Relaxed structures: RbCuTiN2

Biaxial strain was applied to RbCuTiN2 in the (110) plane. Positive strain is tensile. Indices refer to the conventional cell of the ordered crystal (P-4m2). The atoms and the rest of the lattice relaxed, so that the only stress is the imposed one.

RbCuTiN2 (P-4m2), unstable to distortion according to a learned potential, relaxed in PBEsol (VASP):
{"group": "P-4m2", "cell": {"a": 3.568, "c": 6.431}, "sites": [["Cu", "1d", 0, 0, 0.5], ["N", "2g", 0, 0.5, 0.6444], ["Rb", "1a", 0, 0, 0], ["Ti", "1c", 0.5, 0.5, 0.5]]}

RbCuTiN2 (P-4m2), -1.6% biaxial strain in the (110) plane, relaxed in PBEsol (VASP):
{"group": "C222", "cell": {"a": 4.965, "b": 5.071, "c": 6.329}, "sites": [["Cu", "2d", 0, 0, 0.5], ["N", "4k", 0.25, 0.25, 0.3528], ["Rb", "2a", 0, 0, 0], ["Ti", "2c", 0, 0.5, 0.5]]}

RbCuTiN2 (P-4m2), -0.8% biaxial strain in the (110) plane, relaxed in PBEsol (VASP):
{"group": "C222", "cell": {"a": 5.005, "b": 5.058, "c": 6.38}, "sites": [["Cu", "2d", 0, 0, 0.5], ["N", "4k", 0.25, 0.25, 0.3542], ["Rb", "2a", 0, 0, 0], ["Ti", "2c", 0, 0.5, 0.5]]}

RbCuTiN2 (P-4m2), +0.8% biaxial strain in the (110) plane, relaxed in PBEsol (VASP):
{"group": "C222", "cell": {"a": 5.035, "b": 5.086, "c": 6.483}, "sites": [["Cu", "2d", 0, 0, 0.5], ["N", "4k", 0.25, 0.25, 0.643], ["Rb", "2a", 0, 0, 0], ["Ti", "2c", 0, 0.5, 0.5]]}

RbCuTiN2 (P-4m2), +1.6% biaxial strain in the (110) plane, relaxed in PBEsol (VASP):
{"group": "C222", "cell": {"a": 5.024, "b": 5.126, "c": 6.534}, "sites": [["Cu", "2d", 0, 0, 0.5], ["N", "4k", 0.25, 0.25, 0.6415], ["Rb", "2a", 0, 0, 0], ["Ti", "2c", 0, 0.5, 0.5]]}

RbCuTiN2 (P-4m2), +1.6% biaxial strain in the (110) plane, other dimensions held, relaxed in PBEsol (VASP):
{"group": "C222", "cell": {"a": 5.046, "b": 5.126, "c": 6.534}, "sites": [["Cu", "2d", 0, 0, 0.5], ["N", "4k", 0.25, 0.25, 0.641], ["Rb", "2a", 0, 0, 0], ["Ti", "2c", 0, 0.5, 0.5]]}
